Relaxed structures: amorphous Si77Mg14Sr9 oxide

A learned potential made each cell by melting and quenching, and DFT then relaxed it at 0 K.

A cell of the glass, with its volume free (Mg5O64Si28Sr3), relaxed in r2SCAN+rVV10:
100
Lattice="11.0625 0 0 0 11.0625 0 0 0 11.0625" pbc="T T T"
O 0.563 8.181 0.041
O 10.913 2.783 0.056
O 4.973 10.283 0.17
O 1.96 4.301 0.375
Si 10.835 1.232 0.527
Si 3.289 3.391 0.498
O 7.35 4.988 0.502
O 6.776 8.449 0.489
Si 3.603 9.541 0.635
O 9.358 0.753 0.692
Mg 7.762 1.72 0.7
O 9.232 7.846 0.872
O 4.357 4.315 1.332
Si 10.776 7.718 1.321
O 3.071 2.067 1.386
O 3.98 8.162 1.438
Si 7.878 8.194 1.645
O 2.785 10.509 1.628
O 0.658 1.028 1.891
Si 2.234 0.91 2.083
Si 7.468 5.227 2.05
O 10.955 6.284 2.073
O 6.963 1.909 2.401
O 7.27 6.86 2.373
O 0.056 8.773 2.535
O 8.878 4.707 2.601
O 8.073 9.4 2.663
Si 4.688 4.582 2.897
Si 3.808 7.73 2.989
O 6.299 4.675 3.054
O 4.258 6.158 3.234
Si 10.097 5.532 3.28
O 2.232 7.584 3.338
O 2.522 1.13 3.686
Si 1.003 8.526 3.816
Si 7.084 1.55 3.943
O 3.968 3.719 4.033
O 4.609 8.625 4.002
O 9.27 6.739 4.139
O 11.015 4.661 4.19
Si 8.214 9.864 4.239
O 8.228 0.406 4.274
O 1.501 9.903 4.394
O 5.666 0.964 4.566
Sr 2.015 5.358 4.74
Sr 6.353 6.881 4.694
Si 1.818 0.296 4.941
Mg 4.038 1.934 4.875
O 7.536 2.852 4.864
O 9.567 9.252 4.934
O 6.995 9.179 5.001
O 0.435 7.608 5.06
Mg 5.268 10.134 5.071
O 0.427 1.016 5.343
Si 9.883 7.703 5.306
O 3.086 0.283 5.932
O 8.094 5.148 6.124
Si 8.204 3.483 6.174
O 9.682 2.822 6.441
O 1.217 3.151 6.51
Si 0.029 2.026 6.558
O 9.387 7.241 6.773
O 5.215 9.656 6.955
O 2.295 5.355 7.145
O 6.74 7.251 7.117
O 3.07 8.007 7.105
Si 8.144 6.312 7.319
O 7.267 3.296 7.477
Si 6.343 8.788 7.646
Mg 3.321 10.001 7.568
O 3.516 2.968 7.667
Si 2.121 3.821 7.701
O 7.789 9.493 7.806
O 0.167 1.077 7.885
Si 2.895 6.705 8.008
O 8.129 1.015 8.13
O 5.653 1.705 8.711
Si 7.172 2.222 8.669
O 1.114 9.619 8.694
O 3.322 0.51 8.799
O 8.09 5.803 8.809
O 4.117 6.064 8.776
Si 8.307 10.641 8.801
Si 4.045 1.908 8.858
Si 0.225 10.966 9.008
O 1.291 3.695 9.056
O 1.658 7.024 9.069
O 5.841 8.626 9.238
O 9.813 10.318 9.156
Si 1.484 8.427 9.801
O 7.738 2.791 10.065
Sr 5.89 6.204 10.086
O 7.334 10.658 10.143
O 3.922 2.885 10.184
Mg 8.75 4.598 10.216
O 10.562 5.193 10.404
O 2.892 9.027 10.361
O 0.669 0.437 10.455
Si 0.612 4.088 10.506
Si 6.219 9.561 10.523

A cell of the glass, with its volume free (Mg5O64Si28Sr3), relaxed in r2SCAN+rVV10:
100
Lattice="11.2756 0 0 0 11.2756 0 0 0 11.2756" pbc="T T T"
O 8.058 10.818 0.038
O 2.997 8.847 0.319
Si 9.603 10.241 0.34
Mg 9.294 3.217 0.362
O 5.617 8.374 0.377
Si 7.425 0.932 0.727
O 1.368 1.199 0.909
O 8.283 4.71 0.91
O 1.118 5.085 1.02
Si 0.166 6.312 0.983
Mg 1.38 3.19 1.222
O 0.761 7.777 1.228
O 8.619 1.752 1.319
O 7.796 7.328 1.507
O 6.239 0.467 1.702
Si 2.06 8.674 1.667
Si 6.297 7.968 1.77
O 9.97 9.877 1.812
Si 8.332 5.811 2.004
O 3.127 2.625 2.162
O 1.717 10.105 2.232
O 10.223 5.896 2.259
Mg 2.601 0.601 2.355
O 5.4 6.904 2.61
O 2.9 7.721 2.683
O 6.498 9.308 2.66
O 3.548 5.115 2.945
Si 5.938 10.841 2.989
O 0.34 3.546 3.131
Si 3.916 6.645 3.255
Mg 0.019 10.525 3.281
O 4.387 11.021 3.348
Si 3.577 3.55 3.381
Si 10.966 5.011 3.528
O 7.934 5.824 3.522
Sr 8.935 8.422 3.726
O 1.106 1.032 3.833
O 0.193 8.676 4.005
O 5.055 3.296 4.064
O 0.728 6.08 4.109
O 9.547 10.662 4.313
O 6.887 11.248 4.255
Si 1.041 2.535 4.354
O 2.492 3.241 4.579
O 9.933 4.655 4.716
O 4.04 6.801 4.883
Si 0.483 7.481 4.971
Si 8.319 0.013 5.053
Sr 6.467 5.699 5.311
Mg 4.155 10.912 5.312
O 6.858 8.122 5.445
O 3.28 9.299 5.537
O 8.657 1.465 5.617
Si 5.247 2.743 5.601
O 0.22 2.858 5.737
O 10.323 7.403 5.842
O 4.782 1.297 5.952
O 6.788 3.161 6.004
Si 3.225 7.803 5.957
Si 10.439 4.013 6.139
O 1.659 7.375 6.063
O 7.959 10.364 6.416
O 4.466 3.905 6.485
Si 6.83 9.187 6.595
Si 8.04 2.422 6.781
O 9.162 3.565 6.964
O 5.4 9.936 6.955
O 10.968 5.24 7.085
Si 10.056 6.576 7.209
O 8.414 6.3 7.266
O 3.881 7.395 7.402
Si 4.041 3.582 8.009
O 7.276 8.569 8.076
O 3.325 11.218 8.093
O 7.84 1.733 8.17
O 2.807 2.551 8.151
O 5.995 6.222 8.285
Si 7.422 6.965 8.4
Si 4.751 10.487 8.355
O 3.629 5.007 8.615
Si 4.369 6.425 8.581
O 10.37 7.428 8.554
O 5.343 2.975 8.797
Sr 8.487 10.936 8.821
O 5.872 0.241 8.927
Si 2.784 1.187 9.035
O 4.564 9.39 9.495
O 1.3 0.942 9.564
Si 5.511 1.645 9.711
O 8.15 6.876 9.829
Si 9.665 7.457 10.035
O 4.105 6.973 10.066
O 3.948 1.346 10.201
O 9.611 8.99 10.514
Si 4.281 8.424 10.745
O 10.521 0.055 10.793
O 6.628 1.794 10.845
Si 0.398 1.222 10.922
O 11.033 2.712 10.998
O 10.424 6.449 11.012

A cell of the glass, with its volume free (Mg5O65Si28Sr4), relaxed in r2SCAN+rVV10:
102
Lattice="11.2042 0 0 0 11.2042 0 0 0 11.2042" pbc="T T T"
O 4.862 0.145 0.168
O 0.918 6.013 0.324
Si 9.283 7.634 0.424
Si 5.097 9.767 0.623
O 7.861 7.177 1.088
O 3.561 9.489 1.073
O 2.44 0.891 1.196
Si 4.397 5.472 1.203
Si 7.452 5.581 1.169
O 4.131 7.07 1.187
O 11.043 1.226 1.4
O 8.279 0.88 1.563
O 5.937 5.319 1.693
Si 0.588 6.774 1.691
O 10.34 7.49 1.711
O 1.391 3.259 1.787
O 6.171 9.658 1.813
Si 3.223 8.176 1.917
Si 1.286 1.644 2.025
O 1.656 7.932 1.983
O 8.532 4.892 2.17
O 3.291 4.986 2.282
Si 9.649 1.192 2.351
Mg 7.833 10.519 2.692
Si 1.885 4.44 2.794
O 0.767 5.653 2.892
O 9.745 2.69 3.025
O 9.748 11.13 3.336
O 3.813 8.391 3.431
Mg 5.914 8.381 3.449
Si 8.736 3.895 3.464
O 1.382 1.389 3.641
O 7.292 3.148 3.63
O 7.24 9.516 4.234
O 2.048 3.832 4.288
O 4.826 4.228 4.283
O 6.106 6.691 4.307
O 4.086 10.71 4.432
O 1.591 9.576 4.48
Si 3.135 9.372 4.639
Si 6.085 3.252 4.67
Mg 11.019 10.402 4.688
O 9.196 4.662 4.799
O 5.697 1.712 4.918
Si 1.91 2.317 4.889
Sr 10.38 6.878 5.029
Si 5.45 5.531 5.131
O 9.64 9.132 5.236
Si 4.518 0.71 5.428
O 3.237 1.69 5.532
Si 8.125 9.519 5.595
O 6.556 4.41 5.821
O 3.697 8.613 5.963
O 10.926 0.349 6.156
O 1.02 2.617 6.201
O 4.396 6.069 6.254
O 7.731 10.926 6.366
O 0.808 7.125 6.634
Mg 8.363 4.815 6.664
O 7.618 8.402 6.676
O 5.051 0.021 6.778
Si 4.086 7.477 7.034
Si 0.15 1.504 7.095
O 9.185 6.468 7.25
Sr 1.989 4.75 7.411
Si 6.549 0.043 7.451
O 10.318 2.46 7.842
Si 8.561 7.79 7.88
Si 1.392 7.86 7.911
O 2.872 7.126 8.036
O 5.223 7.968 8.02
O 1.652 9.482 7.955
O 6.815 1.422 8.156
O 1.116 0.94 8.345
O 7.823 4.052 8.301
Mg 8.601 1.951 8.353
O 9.638 8.908 8.426
O 3.838 3.933 8.5
O 6.524 10.155 8.676
Si 1.415 10.683 9.018
O 7.497 7.686 9.149
Si 6.181 8.633 9.104
O 0.355 4.753 9.319
O 0.72 7.439 9.325
O 9.12 0.17 9.458
Si 9.8 9.951 9.681
Si 7.478 3.853 9.834
Si 4.386 3.568 9.917
O 0.182 10.247 9.971
O 2.694 10.984 9.974
O 5.978 3.19 10.122
Si 0.141 6.13 10.07
Sr 10.961 2.572 10.222
O 8.557 2.724 10.297
O 3.572 2.263 10.531
O 9.827 6.578 10.524
O 5.531 8.838 10.576
Sr 7.122 0.835 10.669
O 7.543 5.107 10.849
O 4.125 4.784 11.002
Si 3.367 0.771 11.056
O 9.24 9.158 11.058

A cell of the glass, with its volume free (Mg5O64Si28Sr3), relaxed in r2SCAN+rVV10:
100
Lattice="11.1345 0 0 0 11.1345 0 0 0 11.1345" pbc="T T T"
Sr 3.168 4.124 0.131
O 6.105 7.577 0.068
O 9.018 3.866 0.253
O 2.173 6.28 0.344
O 5.753 3.435 0.418
O 10.948 0.5 0.502
O 3.51 8.602 0.461
Si 2.098 7.82 0.672
O 5.66 10.043 0.697
Sr 11.043 5.668 0.872
Si 6.63 6.965 1.529
O 8.25 6.966 1.686
Si 8.935 3.356 1.801
O 5.953 5.563 1.838
Si 10.272 0.648 1.944
O 9.079 1.745 1.906
Si 6.026 3.941 1.874
O 4.809 0.944 2.048
Si 5.49 10.621 2.191
O 1.643 8.005 2.252
O 9.508 10.465 2.432
O 7.488 3.579 2.517
O 10.107 3.988 2.673
O 6.161 8.004 2.663
O 4.851 3.386 2.901
O 1.584 5.375 2.919
O 3.849 6.98 2.88
O 6.908 10.714 2.975
O 0.142 1.117 3.127
O 4.387 9.74 3.055
Si 4.21 1.921 3.176
O 2.593 2.06 3.165
Si 2.245 6.799 3.194
O 10.409 6.791 3.159
Si 8.893 7.213 3.227
Si 4.777 8.158 3.474
Si 8.352 10.223 3.541
O 8.51 8.67 3.83
Mg 11.09 5.144 4.008
Si 1.464 1.26 4.076
O 8.072 6.261 4.254
O 4.59 1.183 4.618
Sr 9.345 2.424 4.838
O 2.266 7.066 4.849
O 2.019 11.098 4.751
O 8.665 11.1 4.925
O 4.741 8.314 5.037
O 0.835 2.375 5.2
Mg 3.584 10.08 5.161
O 4.483 5.451 5.372
O 9.772 4.665 5.467
O 5.788 3.15 5.626
O 1.817 4.764 5.687
Si 8.624 5.775 5.712
Si 2.958 5.952 5.822
Si 4.654 2.05 6.007
Si 5.701 4.674 6.169
O 3.194 2.675 6.296
Si 1.699 3.264 6.299
O 7.223 5.161 6.29
O 6.894 9.816 6.386
Si 8.275 10.521 6.483
O 9.185 6.959 6.652
Mg 5.561 8.591 6.752
O 9.502 9.572 6.958
O 3.952 9.711 7.044
O 5.074 1.186 7.256
O 8.245 0.77 7.427
O 3.119 6.311 7.405
O 0.998 3.338 7.728
O 5.132 4.555 7.685
Si 9.453 8.135 7.77
O 5.619 7.054 7.91
Si 4.474 5.982 8.287
O 10.958 7.93 8.433
Si 3.592 9.775 8.585
Si 4.792 1.208 8.887
O 8.362 8.124 8.911
O 2.215 9.006 8.865
Si 7.766 1.059 8.987
O 9.93 4.222 8.967
O 3.591 0.146 9.184
O 7.763 2.691 9.234
Si 0.197 3.349 9.156
O 10.858 1.803 9.314
O 6.262 0.612 9.361
Mg 6.956 6.998 9.358
Si 0.697 8.902 9.384
O 4.835 9.053 9.431
O 0.011 10.358 9.365
O 4.383 2.616 9.451
Mg 5.763 3.974 9.68
O 7.45 5.155 9.693
Si 8.557 4.016 9.8
O 4.446 5.6 9.821
O 8.824 0.366 10.006
Si 10.449 0.462 10.082
O 0.954 3.897 10.427
O 0.824 8.417 10.94
Si 4.986 8.826 11.013

A cell of the glass, with its volume free (Mg5O64Si28Sr3), relaxed in r2SCAN+rVV10:
100
Lattice="11.4331 0 0 0 11.4331 0 0 0 11.4331" pbc="T T T"
Mg 10.31 7.852 0.091
O 2.374 6.694 0.21
Sr 3.943 4.804 0.469
O 6.472 7.319 0.583
O 11.132 6.215 0.842
O 4.203 10.959 0.927
Si 7.397 11.146 1.154
O 7.754 1.267 1.258
Si 1.438 3.398 1.319
Si 1.224 6.421 1.305
Si 7.962 2.824 1.408
O 8.785 10.352 1.385
O 9.009 7.416 1.45
O 1.464 10.146 1.616
O 0.077 2.589 1.744
Si 7.487 7.286 1.825
O 2.834 2.773 1.888
O 6.555 3.493 1.899
O 1.613 4.925 1.907
Mg 9.805 5.836 2.315
O 6.321 10.842 2.317
Si 4.732 11.147 2.443
O 9.142 3.071 2.522
O 7.502 5.783 2.535
O 1.225 7.614 2.457
O 10.192 0.612 2.835
Si 0.878 9.166 2.784
O 10.69 9.387 2.762
Si 9.584 10.557 2.787
O 4.514 1.209 2.941
O 4.95 5.315 2.867
O 7.014 8.36 2.903
Si 10.48 2.198 2.963
Si 6.451 4.642 3.034
Si 3.29 2.188 3.379
O 4.05 10.173 3.54
O 4.449 7.69 3.812
O 1.987 1.335 3.884
O 8.486 10.373 3.965
O 9.926 5.404 4.111
Si 4.262 6.127 4.144
Si 7.481 9.121 4.246
O 1.27 9.548 4.31
O 11.136 2.515 4.391
O 3.774 3.261 4.417
O 2.725 5.833 4.42
O 6.784 4.047 4.491
Si 4.574 9.088 4.622
O 6.109 9.481 5.011
Si 0.957 1.675 5.133
O 8.365 8.082 5.1
O 5.226 5.832 5.428
O 0.225 0.258 5.516
Si 10.433 5.406 5.599
Si 0.526 10.131 5.65
O 0.565 5.03 5.674
Si 6.102 4.482 5.914
Si 1.945 5.799 5.876
O 3.811 8.944 6.041
O 10.507 9.477 5.976
O 1.699 7.365 6.239
Si 9.5 8.234 6.232
Mg 3.356 3.266 6.325
O 10.325 6.885 6.312
O 1.688 2.314 6.362
O 9.636 4.484 6.71
O 5.232 3.549 6.827
O 7.156 5.252 6.92
O 1.489 9.838 6.934
O 2.872 5.09 6.962
Si 2.507 8.563 6.969
O 8.72 8.553 7.622
Si 8.495 4.868 7.781
Sr 4.723 6.27 7.889
O 2.992 8.078 8.414
O 7.49 11.039 8.592
O 8.759 6.163 8.736
O 8.228 3.625 8.759
Si 8.355 7.724 8.986
Sr 9.745 10.711 9.141
O 6.738 7.776 9.329
Si 6.566 0.159 9.723
O 4.916 11.337 9.763
O 6.913 1.746 10.028
O 9.676 1.715 9.975
Si 8.323 2.59 9.987
O 9.204 8.451 10.109
O 4.869 6.241 10.269
Mg 2.393 8.064 10.258
Si 5.727 7.548 10.606
O 2.595 10.153 10.59
Mg 11.43 1.939 10.844
O 4.703 8.82 10.759
Si 4.198 10.378 10.859
O 0.283 0.047 10.951
O 0.53 8.8 10.962
O 6.904 10.754 11.128
O 1.423 3.275 11.164
O 8.349 3.469 11.408
Si 1.142 10.233 11.429

A cell of the glass, with its volume free (Mg5O63Si27Sr4), relaxed in r2SCAN+rVV10:
99
Lattice="11.6518 0 0 0 11.6518 0 0 0 11.6518" pbc="T T T"
Si 1.144 9.409 0.021
Si 0.067 4.681 0.327
Si 8.058 7.367 0.334
O 1.556 4.247 0.378
O 0.049 10.459 0.487
Mg 0.213 0.793 0.572
Mg 2.599 2.684 0.626
O 9.18 8.527 0.626
O 4.325 1.928 0.812
O 1.389 7.979 0.809
O 9.873 0.652 0.915
O 7.729 2.323 0.941
O 4.118 6.961 0.944
O 6.581 7.736 0.93
O 5.813 11.395 0.916
O 8.672 6.052 0.969
Mg 9.84 10.258 0.953
Mg 10.298 6.952 1.48
Si 8.974 1.684 1.751
O 11.098 5.101 1.796
O 1.106 1.904 1.876
Si 5.276 7.687 1.874
O 4.866 9.268 2.187
Si 5.791 10.613 2.327
O 9.746 2.91 2.399
O 7.381 10.119 2.482
O 11.177 8.02 2.753
Si 10.48 4.195 3.013
O 9.885 10.362 3.019
O 8.329 0.857 3.058
Si 1.238 2.534 3.331
O 5.305 7.076 3.35
O 2.66 3.333 3.443
Si 8.398 10.92 3.434
O 5.448 11.346 3.707
O 0.1 3.601 3.798
Si 10.566 9.001 3.771
O 9.522 5.145 3.873
O 5.119 3.75 4.385
O 1.249 1.381 4.5
Sr 6.581 1.951 4.516
O 9.241 8.413 4.58
Mg 5.276 5.722 4.7
Si 3.548 3.763 4.751
O 11.534 9.619 4.93
Sr 4.641 9.131 4.958
O 8.121 10.722 5.035
Si 8.706 4.915 5.288
O 8.169 3.443 5.41
O 3.322 5.213 5.387
O 7.411 5.992 5.37
Si 8.573 9.304 5.763
O 3.18 2.58 5.9
Si 1.69 1.844 5.976
O 7.263 8.544 6.321
O 9.765 5.502 6.394
O 5.263 6.911 6.396
Si 11.294 9.216 6.492
O 0.599 2.872 6.577
Si 6.85 6.952 6.596
O 11.545 7.613 6.578
O 3.2 9.907 6.645
O 9.725 9.57 6.866
O 1.984 0.627 6.976
Si 10.798 6.357 7.279
O 0.608 10.063 7.425
Si 2.103 10.695 7.454
O 0.36 5.36 7.719
Sr 3.349 5.722 7.759
Si 0.581 3.736 7.969
O 7.44 6.421 7.987
O 9.963 7.04 8.501
Sr 3.681 1.989 8.553
O 2.026 3.643 8.626
O 4.949 3.956 8.738
O 10.915 3.188 8.754
O 2.402 10.976 9.026
Si 8.59 6.431 9.145
O 9.038 4.924 9.517
Si 9.84 3.588 9.884
O 8.71 2.447 10.113
Si 5.335 4.576 10.145
O 5.089 6.24 10.089
O 7.957 7.266 10.342
O 0.769 8.574 10.251
O 4.238 0.226 10.438
O 2.522 6.525 10.468
Si 2.674 11.454 10.537
O 6.3 1.494 10.62
O 6.715 4.074 10.81
O 1.793 1.075 10.996
Si 7.384 2.614 11.032
Si 1.148 7.183 11.031
O 11.564 6.153 11.205
O 10.669 3.66 11.284
O 4.123 4.481 11.326
Si 3.906 6.121 11.258
O 2.552 10.191 11.537
Si 5.155 0.889 11.638
